Relaxed structures from a DFT study of an O vacancy near the interface of amorphous HfO2 on amorphous SiO2

They can include metastable forms and reference structures, such as a clean host or a free molecule. Learned potentials proposed many of the starting structures, and made any amorphous part.

A periodic cell (Hf40O149Si35, charge +1, net moment 1 μB), relaxed in r2SCAN:
224
Lattice="11 0 0 0 11 0 0 0 24.3671" pbc="T T T"
O 7.033 3.713 0.072
Hf 8.041 7.37 0.124
Si 7.985 2.392 0.182
Hf 3.301 10.771 0.223
O 0.795 8.721 0.525
O 1.204 3.277 0.558
O 7.017 1.277 0.932
Hf 4.339 7.611 0.894
O 9.304 2.821 1.073
Hf 10.61 4.633 1.133
O 6.252 8.022 1.222
O 1.611 0.282 1.265
Hf 10.805 10.375 1.308
O 9.047 8.74 1.374
O 8.726 5.851 1.474
Hf 7.258 10.102 1.465
O 3.975 0.9 1.868
O 3.401 9.276 1.886
O 9.03 0.161 1.965
Hf 2.225 2.119 2.063
O 0.664 5.895 2.268
O 4.185 3.392 2.513
O 3.462 6.713 2.475
Hf 5.659 1.968 2.686
O 0.19 1.493 2.936
O 5.828 10.802 2.92
O 7.38 3.034 2.972
O 0.214 9.158 2.966
Hf 9.248 1.902 3.086
O 9.828 4.147 3.219
Hf 7.914 4.989 3.181
Hf 1.655 7.669 3.189
O 7.549 9.157 3.283
O 1.579 3.517 3.407
Hf 9.348 8.311 3.377
Hf 3.719 10.472 3.497
O 5.99 5.513 3.63
Hf 4.007 5.091 3.667
O 2.552 1.029 3.928
O 8.175 0.615 4.349
Hf 0.402 5.025 4.302
O 8.356 6.69 4.311
O 10.938 7.142 4.38
O 2.743 8.778 4.48
O 5.362 1.701 4.627
O 2.205 6.006 4.593
Hf 6.677 10.121 4.829
Hf 1.111 2.005 4.968
O 9.99 2.334 5.17
O 4.685 10.185 5.216
O 3.866 3.895 5.33
O 9.279 9.127 5.282
O 7.657 4.445 5.447
O 6.167 8.194 5.439
O 4.503 6.297 5.57
O 0.275 0.183 5.653
Hf 6.563 6.243 5.655
O 1.249 3.892 5.824
O 10.188 5.335 5.989
Hf 9.19 0.377 6.067
Hf 4.137 8.37 6.115
Hf 9.831 7.338 6.165
Hf 4.435 2.199 6.318
O 2.408 1.641 6.618
Hf 9.114 3.649 6.552
Hf 2.733 5.157 6.575
O 7.296 10.677 6.685
O 8.085 6.815 7.066
O 8.373 1.87 7.161
O 0.41 8.068 7.184
Hf 0.825 10.115 7.193
O 3.14 7.02 7.423
O 2.761 9.694 7.363
O 4.877 0.562 7.523
O 5.887 2.896 7.585
O 9.808 10.326 7.757
O 5.082 8.732 7.892
O 3.389 3.706 7.952
O 1.196 5.547 8.041
O 0.006 3.058 8.05
O 5.807 5.775 8.087
Hf 6.758 1 8.206
Hf 1.823 2.253 8.498
O 8.845 4.314 8.45
O 0.879 0.455 8.688
Hf 1.705 7.429 8.774
Hf 7.747 6.014 8.915
Hf 4.021 10.343 8.933
Hf 5.091 4.007 9.232
Hf 10.82 4.638 9.287
Hf 4.917 7.371 9.349
O 3.318 1.273 9.501
O 8.422 1.118 9.649
O 6.101 10.448 9.564
O 9.64 6.423 9.654
O 3.205 8.488 9.678
O 0.451 8.943 9.665
Hf 10.071 10.842 9.721
O 6.958 7.582 9.85
O 3.795 5.792 9.918
O 5.954 2.198 10.047
O 6.877 4.61 10.187
O 1.374 3.562 10.304
O 1.101 6.325 10.506
Hf 7.949 2.893 10.609
O 9.065 9.271 10.681
O 9.81 3.698 10.931
Hf 10.473 7.763 10.896
O 3.984 3.643 11.011
Hf 7.039 9.383 10.971
O 10.828 0.923 11.137
O 3.906 10.577 11.247
O 5.146 8.326 11.299
Hf 4.176 1.667 11.388
Hf 2.598 5.082 11.45
Hf 0.268 2.628 11.92
Si 4.178 9.296 12.19
O 7.316 10.899 12.168
O 2.358 1.873 12.337
O 7.805 2.444 12.471
O 0.215 7.764 12.681
O 5.391 1.55 12.92
O 1.047 4.367 13
O 3.497 5.926 12.993
O 7.321 8.229 12.995
O 2.905 8.692 12.986
Si 6.956 1.184 13.071
O 5.208 9.727 13.404
Si 8.468 7.149 13.457
Si 1.854 1.421 13.848
O 0.328 1.913 13.793
O 1.972 10.847 14.01
O 7.786 5.842 14.101
Si 6.165 8.674 14.155
O 9.683 4.128 14.266
Si 0.063 7.58 14.271
Si 4.342 6.035 14.359
O 5.407 7.285 14.39
Si 2.34 9.346 14.377
Si 0.276 4.537 14.466
O 9.466 7.845 14.528
O 7.402 0.91 14.597
O 5.082 4.603 14.572
O 0.429 6.115 14.772
O 2.813 2.165 14.889
O 1.024 8.64 14.977
Si 8.434 4.729 15.128
O 7.043 9.381 15.311
O 3.456 9.294 15.538
O 7.234 3.794 15.7
O 3.495 6.296 15.732
O 0.727 3.841 15.844
Si 7.665 10.853 15.767
Si 5.617 3.896 15.939
O 4.976 2.436 16.247
O 9.223 10.912 16.232
Si 3.426 1.987 16.374
O 9.123 5.45 16.392
O 3.131 0.495 16.881
O 0.342 1.401 16.872
Si 3.397 9.926 17.03
O 6.859 0.273 17.092
Si 0.933 2.913 17.147
O 5.087 4.81 17.187
Si 4.224 6.198 17.189
O 2.539 2.9 17.379
O 5.344 7.34 17.435
Si 10.024 0.639 17.455
O 4.797 9.815 17.741
O 2.379 9.067 17.938
Si 8.949 5.708 17.973
O 9.176 1.795 18.244
O 7.628 6.529 18.233
Si 6.193 10.361 18.226
O 3.114 6.478 18.334
O 0.202 3.442 18.497
O 10.214 6.551 18.494
Si 6.458 7.515 18.601
O 7.047 9.025 18.564
O 10.36 10.537 18.594
O 8.75 4.321 18.759
Si 2.607 7.876 19.027
Si 9.72 3.086 19.076
O 5.974 0.248 19.533
O 1.221 7.603 19.74
Si 10.681 7.222 19.88
O 5.901 7.117 20.071
Si 9.889 10.187 20.11
O 3.648 8.386 20.175
O 9.869 8.579 20.247
O 8.421 10.761 20.457
Si 7.023 0.522 20.71
O 9.691 2.863 20.693
O 7.216 2.111 20.794
O 10.484 6.151 21.087
Si 4.718 7.569 21.082
O 10.927 10.893 21.143
Si 8.366 2.867 21.634
O 3.927 6.301 21.701
O 7.823 4.34 22.005
O 6.333 0.011 22.069
O 5.4 8.523 22.227
Si 0.435 0.341 22.601
O 0.995 1.88 22.58
Si 10.671 6.58 22.642
O 1.041 7.511 22.593
O 5.204 4.24 22.651
O 2.596 4.127 22.774
Si 3.878 5.157 22.864
O 1.738 10.295 22.939
O 8.538 2.058 23.048
Si 6.125 9.743 23.012
Si 6.69 4.646 23.135
O 9.43 7.451 23.135
Si 1.972 2.813 23.499
O 6.771 6.181 23.546
Si 1.6 8.684 23.517
O 10.789 5.34 23.687
O 10.436 0.035 23.805
O 3.191 8.627 23.843
O 7.501 9.349 23.778
O 3.097 1.803 24.098
O 3.938 5.932 24.277
O 5.261 10.254 24.311

A periodic cell (Hf40O149Si35, charge +1, net moment 1 μB), relaxed in r2SCAN:
224
Lattice="11 0 0 0 11 0 0 0 24.3671" pbc="T T T"
O 7.042 3.659 0.078
Hf 8.034 7.351 0.098
Si 8.012 2.345 0.166
Hf 3.254 10.735 0.25
O 0.765 8.641 0.428
O 1.197 3.282 0.569
O 7.059 1.213 0.917
Hf 4.33 7.601 0.915
O 9.335 2.792 1.03
Hf 10.608 4.656 1.126
O 6.255 8.014 1.23
Hf 10.796 10.246 1.209
O 1.54 0.261 1.291
O 8.723 5.78 1.346
O 9.048 8.695 1.389
Hf 7.31 10.08 1.485
O 3.959 0.848 1.859
O 3.366 9.247 1.899
O 9.135 0.16 1.981
Hf 2.264 2.138 2.067
O 0.638 5.931 2.284
O 4.267 3.323 2.393
O 3.452 6.688 2.484
Hf 5.708 1.913 2.615
O 7.422 2.977 2.917
O 0.257 9.113 2.933
O 5.838 10.78 2.88
O 0.302 1.796 2.982
Hf 9.315 1.932 3.079
Hf 7.887 4.952 3.051
O 9.824 4.173 3.189
Hf 1.692 7.637 3.254
O 7.63 9.233 3.327
O 1.943 3.728 3.392
Hf 9.401 8.326 3.439
O 5.936 5.477 3.517
Hf 3.682 10.48 3.518
Hf 3.896 4.952 3.58
O 2.581 1.083 3.935
O 8.315 6.685 4.116
Hf 0.474 5.003 4.305
O 8.24 0.633 4.353
O 10.947 7.16 4.483
O 2.75 8.816 4.524
O 5.459 1.695 4.588
O 2.268 6.055 4.651
Hf 6.687 10.229 4.814
Hf 1.123 2.154 4.966
O 9.956 2.326 5.2
O 4.689 10.261 5.213
O 7.608 4.467 5.335
O 4.009 3.982 5.364
Hf 6.59 6.346 5.401
O 6.197 8.304 5.376
O 9.363 9.095 5.364
O 0.339 0.258 5.652
O 4.588 6.392 5.688
O 1.405 3.962 5.932
O 10.207 5.317 6.023
Hf 9.264 0.416 6.077
Hf 4.187 8.438 6.151
Hf 4.52 2.226 6.252
Hf 9.936 7.342 6.273
Hf 9.03 3.706 6.449
O 2.525 1.707 6.615
Hf 2.825 5.264 6.607
O 7.364 10.697 6.688
O 8.029 6.769 6.978
Hf 0.934 10.144 7.142
O 8.443 1.896 7.198
O 0.481 8.114 7.314
O 2.884 9.829 7.293
O 4.971 0.63 7.498
O 3.132 7.138 7.498
O 5.982 2.919 7.568
O 9.921 10.389 7.785
O 5.145 8.772 7.928
O 3.457 3.805 8.007
O 0.056 3.018 8.122
Hf 6.857 1.006 8.187
O 1.234 5.601 8.186
Hf 1.913 2.313 8.44
O 8.875 4.375 8.372
O 5.673 5.792 8.353
O 1.058 0.419 8.7
Hf 7.693 6.02 8.853
Hf 4.054 10.472 8.899
Hf 1.797 7.429 8.999
Hf 5.186 3.933 9.191
Hf 10.807 4.625 9.235
Hf 4.904 7.465 9.395
O 3.419 1.415 9.51
O 9.621 6.533 9.511
O 6.155 10.489 9.532
O 8.487 1.07 9.688
O 3.238 8.723 9.694
Hf 10.216 10.831 9.734
O 6.995 7.602 9.875
O 0.466 8.922 9.858
O 3.417 6.186 10.028
O 6.02 2.186 10.082
O 6.989 4.559 10.166
O 1.395 3.656 10.354
Hf 8.007 2.842 10.634
O 9.093 9.326 10.728
O 0.945 6.408 10.793
O 9.813 3.766 10.933
Hf 10.343 7.694 10.878
Hf 7.074 9.454 10.914
O 4.068 3.814 10.967
O 10.904 1.005 11.12
O 5.215 8.423 11.332
O 4.022 10.727 11.276
Hf 4.222 1.804 11.406
Hf 2.575 5.139 11.506
Hf 0.286 2.718 11.907
Si 4.207 9.399 12.159
O 2.405 2.027 12.341
O 7.21 10.859 12.261
O 7.879 2.388 12.501
O 2.852 8.749 12.768
O 9.859 7.203 12.905
O 5.408 1.668 12.964
Si 6.944 1.202 13.117
O 1.039 4.426 13.07
O 3.499 5.946 13.076
O 7.355 8.214 13.125
O 5.097 9.726 13.514
Si 1.883 1.508 13.82
O 0.352 1.968 13.786
Si 8.436 7.255 13.846
O 2.039 10.925 13.893
Si 2.197 9.37 14.122
O 7.818 5.834 14.207
O 0.711 8.729 14.211
Si 6.119 8.699 14.201
O 9.696 4.11 14.318
Si 4.341 6.026 14.436
Si 10.751 7.501 14.405
Si 0.281 4.535 14.527
O 5.391 7.299 14.493
O 5.103 4.598 14.633
O 7.361 0.949 14.654
O 0.427 6.152 14.836
O 2.817 2.216 14.903
O 9.318 7.857 15.092
Si 8.439 4.665 15.197
O 7.012 9.422 15.338
O 3.038 9.114 15.462
O 7.227 3.744 15.752
O 3.472 6.225 15.804
Si 7.675 10.874 15.793
O 0.767 3.882 15.91
Si 5.606 3.842 15.986
O 9.257 10.935 16.17
O 4.97 2.371 16.271
Si 3.412 1.935 16.378
O 9.17 5.332 16.461
O 3.056 0.415 16.764
O 0.341 1.415 16.862
Si 3.334 9.841 16.89
O 6.973 0.255 17.185
Si 0.944 2.905 17.19
O 5.061 4.728 17.251
Si 4.167 6.096 17.271
O 4.869 9.8 17.297
Si 10.01 0.662 17.425
O 2.549 2.826 17.425
O 5.245 7.263 17.555
Si 8.954 5.698 18.014
O 2.478 9.02 17.973
Si 6.121 10.297 18.147
O 9.163 1.837 18.185
O 7.609 6.513 18.158
O 3.03 6.373 18.392
O 0.206 3.423 18.54
O 10.207 6.585 18.484
Si 6.422 7.432 18.65
O 6.92 8.965 18.595
O 10.326 10.552 18.559
O 8.764 4.347 18.859
Si 9.71 3.073 19.095
Si 2.626 7.82 19.062
O 5.815 0.149 19.474
O 1.208 7.658 19.746
Si 10.672 7.248 19.879
O 5.953 6.995 20.137
Si 9.832 10.199 20.071
O 3.715 8.303 20.172
O 9.834 8.593 20.223
O 8.335 10.741 20.344
Si 6.911 0.454 20.626
O 7.128 2.042 20.74
O 9.633 2.762 20.689
O 10.46 6.154 21.059
Si 4.754 7.483 21.122
O 10.863 10.912 21.104
Si 8.286 2.776 21.602
O 3.921 6.238 21.721
O 7.767 4.256 21.979
O 6.278 10.929 22.003
O 5.418 8.441 22.264
O 1.056 7.481 22.511
Si 0.407 0.319 22.564
O 0.97 1.858 22.583
Si 10.677 6.565 22.62
O 5.182 4.185 22.701
O 2.58 4.093 22.786
Si 3.864 5.112 22.902
O 1.714 10.268 22.89
O 8.479 1.976 23.014
Si 6.1 9.712 23.018
Si 6.68 4.591 23.145
O 9.44 7.444 23.122
Si 1.608 8.647 23.446
Si 1.939 2.789 23.516
O 6.781 6.133 23.529
O 10.822 5.331 23.657
O 10.397 10.983 23.748
O 3.182 8.602 23.833
O 7.489 9.351 23.784
O 3.054 1.774 24.125
O 3.931 5.913 24.299
O 5.21 10.24 24.279

A periodic cell (Hf40O149Si35, charge -1, net moment 1 μB), relaxed in r2SCAN:
224
Lattice="11 0 0 0 11 0 0 0 24.3671" pbc="T T T"
O 7.023 3.686 0.036
Si 7.989 2.378 0.17
Hf 8.039 7.353 0.153
Hf 3.299 10.774 0.241
O 0.785 8.706 0.514
O 1.206 3.266 0.556
O 7.033 1.256 0.914
Hf 4.32 7.601 0.916
O 9.303 2.801 1.061
Hf 10.577 4.631 1.142
O 6.236 8.016 1.209
O 1.584 0.29 1.257
Hf 10.8 10.343 1.297
O 8.71 5.8 1.437
O 9.041 8.721 1.388
Hf 7.267 10.103 1.482
O 3.958 0.908 1.873
O 3.441 9.298 1.867
O 9.049 0.15 1.98
Hf 2.217 2.132 2.091
O 0.628 5.907 2.246
O 4.188 3.386 2.514
O 3.432 6.708 2.482
Hf 5.653 1.966 2.708
O 7.373 3.033 2.95
O 5.822 10.813 2.92
O 0.199 1.564 2.956
O 0.214 9.177 2.981
Hf 9.244 1.913 3.104
O 9.818 4.128 3.225
Hf 7.909 4.989 3.207
Hf 1.621 7.627 3.23
O 7.531 9.157 3.287
O 1.643 3.571 3.411
Hf 9.359 8.358 3.436
Hf 3.697 10.471 3.515
O 5.964 5.511 3.607
Hf 3.985 5.076 3.691
O 2.534 1.032 3.937
O 8.161 0.622 4.348
Hf 0.402 5.046 4.295
O 8.333 6.704 4.331
O 10.918 7.148 4.402
O 2.743 8.796 4.471
O 5.354 1.721 4.643
O 2.219 6.019 4.631
Hf 6.669 10.128 4.842
Hf 1.088 2.042 4.978
O 9.955 2.318 5.192
O 4.678 10.202 5.222
O 9.227 9.159 5.341
O 3.865 3.905 5.352
O 7.628 4.431 5.426
O 6.153 8.213 5.44
O 4.509 6.314 5.592
Hf 6.562 6.26 5.634
O 0.268 0.195 5.653
O 1.251 3.892 5.843
O 10.151 5.307 5.997
Hf 9.179 0.375 6.08
Hf 4.119 8.379 6.129
Hf 9.81 7.32 6.177
Hf 4.426 2.215 6.347
O 2.404 1.65 6.626
Hf 9.072 3.646 6.557
Hf 2.703 5.181 6.594
O 7.275 10.678 6.701
O 8.04 6.777 7.074
O 8.345 1.863 7.168
O 0.401 8.092 7.175
Hf 0.832 10.125 7.187
O 2.772 9.731 7.333
O 3.09 7.051 7.436
O 4.864 0.572 7.536
O 5.88 2.901 7.617
O 9.816 10.365 7.773
O 5.064 8.735 7.9
O 3.38 3.708 7.973
O 1.173 5.547 8.044
O 10.998 3.039 8.06
O 5.763 5.768 8.146
Hf 6.75 0.99 8.231
Hf 1.818 2.25 8.506
O 8.807 4.274 8.473
O 0.919 0.429 8.713
Hf 1.635 7.439 8.812
Hf 7.73 6.011 8.942
Hf 4.004 10.353 8.945
Hf 5.073 4.016 9.255
Hf 10.803 4.633 9.281
Hf 4.878 7.378 9.357
O 3.325 1.286 9.524
O 9.658 6.43 9.553
O 6.067 10.448 9.578
O 8.417 1.106 9.659
O 3.156 8.51 9.666
O 0.382 8.921 9.695
Hf 10.101 10.789 9.743
O 6.922 7.593 9.83
O 3.749 5.806 9.943
O 5.945 2.2 10.077
O 6.868 4.606 10.211
O 1.369 3.553 10.317
O 1.048 6.272 10.509
Hf 7.959 2.889 10.596
O 9.048 9.273 10.686
O 9.812 3.708 10.944
O 3.973 3.655 11.042
Hf 10.392 7.673 10.987
Hf 7.045 9.368 10.985
O 10.815 0.932 11.146
O 5.106 8.33 11.297
O 3.898 10.594 11.291
Hf 4.194 1.676 11.401
Hf 2.569 5.087 11.465
Hf 0.264 2.632 11.925
O 7.298 10.918 12.15
Si 4.189 9.31 12.225
O 2.36 1.88 12.351
O 7.823 2.45 12.468
O 0.416 7.729 12.645
O 7.312 8.235 12.911
O 5.401 1.574 12.951
O 1.036 4.37 13.028
O 3.473 5.948 13.006
O 2.925 8.706 13.028
Si 6.967 1.196 13.065
Si 8.565 7.099 13.115
O 5.236 9.714 13.43
O 0.327 1.916 13.807
Si 1.853 1.427 13.854
O 7.796 5.872 13.936
O 1.975 10.858 14.041
Si 6.238 8.638 14.108
Si 0.059 7.582 14.207
O 9.685 4.17 14.34
Si 4.345 6.06 14.349
O 9.463 7.818 14.341
O 5.433 7.278 14.379
Si 2.311 9.345 14.396
Si 0.274 4.572 14.493
O 7.441 0.902 14.584
O 5.043 4.606 14.562
O 0.447 6.141 14.805
O 2.818 2.157 14.906
O 0.978 8.661 14.973
Si 8.391 4.864 15.055
O 7.098 9.35 15.281
O 3.413 9.287 15.576
O 7.237 3.871 15.655
O 3.538 6.339 15.749
Si 7.688 10.82 15.732
O 0.739 3.857 15.869
Si 5.629 3.917 15.911
O 5.015 2.445 16.223
O 9.241 10.889 16.228
O 8.96 5.667 16.346
Si 3.47 1.993 16.37
O 3.235 0.508 16.923
O 0.38 1.381 16.854
O 6.847 0.231 17.046
Si 0.967 2.896 17.139
Si 3.411 9.927 17.053
O 5.085 4.793 17.185
Si 4.306 6.227 17.18
Si 10.063 0.608 17.432
O 2.572 2.893 17.38
O 5.526 7.271 17.392
O 4.814 9.715 17.757
Si 8.966 5.728 17.948
O 2.367 9.134 18
O 9.212 1.744 18.241
Si 6.208 10.324 18.195
O 3.236 6.579 18.344
O 0.252 3.384 18.515
O 7.737 6.524 18.541
O 10.291 6.487 18.463
O 8.797 4.264 18.591
Si 6.517 7.51 18.649
O 7.099 9.022 18.563
O 10.416 10.509 18.571
Si 9.745 3.059 19.037
Si 2.629 7.923 19.056
O 5.997 0.231 19.493
O 1.252 7.545 19.734
Si 10.706 7.182 19.858
O 5.837 7.17 20.076
Si 9.923 10.163 20.08
O 9.902 8.553 20.2
O 3.605 8.449 20.253
O 8.452 10.742 20.413
Si 7.049 0.492 20.674
O 9.676 2.894 20.658
O 7.229 2.082 20.767
O 10.48 6.138 21.081
Si 4.682 7.597 21.12
O 10.942 10.873 21.128
Si 8.359 2.864 21.612
O 3.899 6.309 21.709
O 7.793 4.331 21.968
O 6.365 10.97 22.027
O 5.397 8.513 22.266
Si 0.433 0.324 22.597
O 0.982 1.868 22.578
O 5.191 4.248 22.632
Si 10.661 6.568 22.642
O 1.022 7.516 22.578
O 2.586 4.114 22.767
Si 3.861 5.153 22.867
O 1.736 10.283 22.934
O 8.547 2.062 23.024
Si 6.135 9.745 23.023
Si 6.68 4.64 23.121
O 9.412 7.431 23.133
Si 1.966 2.799 23.504
O 6.773 6.171 23.538
Si 1.598 8.674 23.512
O 10.798 5.325 23.672
O 10.419 0.007 23.784
O 3.186 8.608 23.843
O 7.503 9.35 23.793
O 3.103 1.787 24.062
O 3.927 5.919 24.281
O 5.256 10.296 24.282

A periodic cell (Hf40O149Si35, charge +2), relaxed in r2SCAN:
224
Lattice="11 0 0 0 11 0 0 0 24.3671" pbc="T T T"
O 7.039 3.659 0.105
Hf 8.034 7.357 0.104
Si 8.017 2.347 0.172
Hf 3.245 10.72 0.258
O 0.771 8.615 0.461
O 1.178 3.284 0.583
O 7.061 1.21 0.92
Hf 4.335 7.59 0.922
O 9.34 2.805 1.048
Hf 10.61 4.679 1.132
Hf 10.783 10.216 1.228
O 1.534 0.235 1.33
O 8.727 5.753 1.323
O 6.255 8.023 1.268
O 9.048 8.68 1.43
Hf 7.323 10.076 1.5
O 3.957 0.83 1.869
O 3.357 9.228 1.933
O 9.136 0.17 1.986
Hf 2.241 2.12 2.054
O 0.6 5.972 2.348
O 4.207 3.296 2.382
O 3.428 6.681 2.487
Hf 5.699 1.912 2.606
O 7.422 2.953 2.92
O 5.855 10.794 2.899
O 0.314 1.755 3.031
Hf 7.835 4.934 2.995
O 0.246 9.104 2.979
Hf 9.333 1.933 3.079
O 9.818 4.196 3.214
Hf 1.71 7.672 3.267
O 1.853 3.713 3.398
O 7.668 9.271 3.369
Hf 3.832 4.92 3.544
O 5.877 5.442 3.479
Hf 9.403 8.3 3.508
Hf 3.714 10.479 3.522
O 2.623 1.094 3.96
O 8.258 6.663 4.036
O 8.295 0.655 4.384
Hf 0.373 5.094 4.351
O 5.478 1.726 4.594
O 2.229 6.06 4.648
O 10.947 7.155 4.579
O 2.777 8.817 4.558
Hf 6.713 10.254 4.839
Hf 1.189 2.112 4.994
O 10.044 2.436 5.2
O 4.716 10.287 5.225
O 3.961 3.981 5.345
O 7.563 4.462 5.294
Hf 6.564 6.354 5.343
O 6.173 8.319 5.355
O 9.347 9.025 5.452
O 0.377 0.27 5.635
O 1.309 3.984 5.84
O 4.577 6.393 5.758
Hf 9.313 0.419 6.098
O 10.135 5.342 6.052
Hf 4.208 8.472 6.171
Hf 4.556 2.26 6.267
Hf 8.958 3.712 6.44
Hf 9.915 7.34 6.473
O 2.536 1.751 6.627
Hf 2.818 5.278 6.609
O 7.413 10.694 6.708
O 7.887 6.747 6.962
Hf 1.034 10.166 7.125
O 8.475 1.893 7.174
O 2.986 9.891 7.238
O 0.609 8.166 7.255
O 5.015 0.667 7.522
O 6.035 2.958 7.564
O 3.191 7.124 7.625
O 10 10.409 7.771
O 3.494 3.83 7.989
O 5.179 8.782 7.986
O 0.097 3.005 8.106
O 1.27 5.58 8.062
Hf 6.91 1.004 8.211
O 8.846 4.364 8.387
Hf 1.935 2.318 8.511
O 5.675 5.867 8.562
O 1.165 0.402 8.703
O 9.829 6.677 8.81
Hf 7.741 6.024 8.871
Hf 4.111 10.489 8.913
Hf 1.597 7.413 9.036
Hf 5.229 3.901 9.22
Hf 10.828 4.657 9.165
Hf 4.582 7.425 9.294
O 3.495 1.456 9.519
O 6.278 10.465 9.526
O 3.049 8.805 9.626
O 8.549 1.143 9.659
Hf 10.275 10.874 9.728
O 0.299 8.889 9.825
O 6.05 2.182 10.099
O 3.146 6.263 10.116
O 7.012 4.552 10.168
O 1.404 3.651 10.327
O 7.849 7.452 10.309
Hf 8.04 2.86 10.645
O 0.615 6.299 10.635
Hf 9.96 7.665 10.621
O 9.146 9.561 10.834
O 9.818 3.829 10.893
O 0.017 1.07 11.047
O 4.071 3.848 10.967
Hf 7.147 9.454 10.981
O 5.227 8.357 11.113
O 4.101 10.707 11.207
Hf 4.234 1.813 11.434
Hf 2.514 5.085 11.555
Hf 0.255 2.756 11.908
Si 4.243 9.329 12.035
O 2.419 2.082 12.326
O 7.234 10.889 12.255
O 7.936 2.397 12.515
O 2.894 8.708 12.671
O 9.829 7.192 12.751
O 5.446 1.686 12.964
Si 6.984 1.224 13.129
O 1.033 4.422 13.067
O 3.469 5.924 13.086
O 7.324 8.199 13.071
O 5.148 9.648 13.369
O 0.345 1.926 13.745
Si 8.436 7.226 13.729
Si 1.883 1.492 13.782
O 2.105 10.914 13.76
Si 2.227 9.355 14.017
O 7.814 5.817 14.134
O 0.734 8.735 14.076
Si 10.747 7.524 14.239
Si 6.119 8.663 14.179
O 9.697 4.108 14.306
Si 4.324 6.005 14.443
Si 0.267 4.567 14.528
O 5.381 7.275 14.484
O 5.08 4.576 14.623
O 7.385 0.945 14.659
O 0.409 6.189 14.751
O 2.793 2.192 14.887
O 9.322 7.874 14.944
Si 8.423 4.675 15.166
O 6.991 9.418 15.303
O 3.051 9.117 15.377
O 7.218 3.744 15.721
O 3.464 6.212 15.812
Si 7.676 10.853 15.79
O 0.767 3.913 15.901
Si 5.596 3.821 15.974
O 4.955 2.349 16.249
O 9.254 10.899 16.18
Si 3.394 1.909 16.36
O 9.137 5.375 16.422
O 3.029 0.385 16.731
O 0.316 1.427 16.826
Si 3.328 9.81 16.835
O 6.964 0.235 17.174
Si 0.932 2.908 17.17
O 5.061 4.705 17.242
Si 4.161 6.069 17.279
O 4.859 9.794 17.265
Si 10.008 0.654 17.42
O 2.535 2.807 17.404
O 5.231 7.244 17.566
O 2.486 8.959 17.906
Si 8.942 5.701 17.99
Si 6.099 10.29 18.138
O 9.152 1.821 18.18
O 7.605 6.521 18.171
O 3.025 6.333 18.404
O 0.194 3.417 18.523
O 10.204 6.567 18.476
O 6.89 8.961 18.605
O 10.352 10.563 18.567
Si 6.408 7.424 18.66
O 8.748 4.335 18.811
Si 2.622 7.796 19.039
Si 9.695 3.069 19.075
O 5.806 0.155 19.463
O 1.201 7.662 19.727
Si 10.667 7.244 19.864
Si 9.831 10.196 20.066
O 5.944 6.986 20.15
O 3.704 8.289 20.158
O 9.826 8.588 20.209
O 8.334 10.744 20.329
Si 6.906 0.449 20.615
O 9.615 2.778 20.676
O 7.116 2.036 20.759
O 10.46 6.159 21.059
Si 4.738 7.478 21.121
O 10.849 10.893 21.128
Si 8.279 2.78 21.602
O 3.907 6.237 21.738
O 7.758 4.257 21.999
O 6.283 10.91 21.996
O 5.399 8.434 22.276
O 1.051 7.493 22.514
Si 0.393 0.308 22.582
O 0.953 1.848 22.602
Si 10.677 6.573 22.615
O 5.176 4.182 22.725
O 2.573 4.084 22.804
Si 3.856 5.108 22.913
O 1.707 10.263 22.925
O 8.491 1.989 23.023
Si 6.091 9.706 23.018
O 9.437 7.443 23.131
Si 6.673 4.591 23.164
Si 1.92 2.787 23.525
Si 1.603 8.639 23.468
O 6.769 6.132 23.566
O 10.839 5.352 23.674
O 7.477 9.345 23.803
O 10.394 10.966 23.776
O 3.177 8.595 23.86
O 3.02 1.769 24.166
O 3.922 5.903 24.318
O 5.196 10.24 24.279
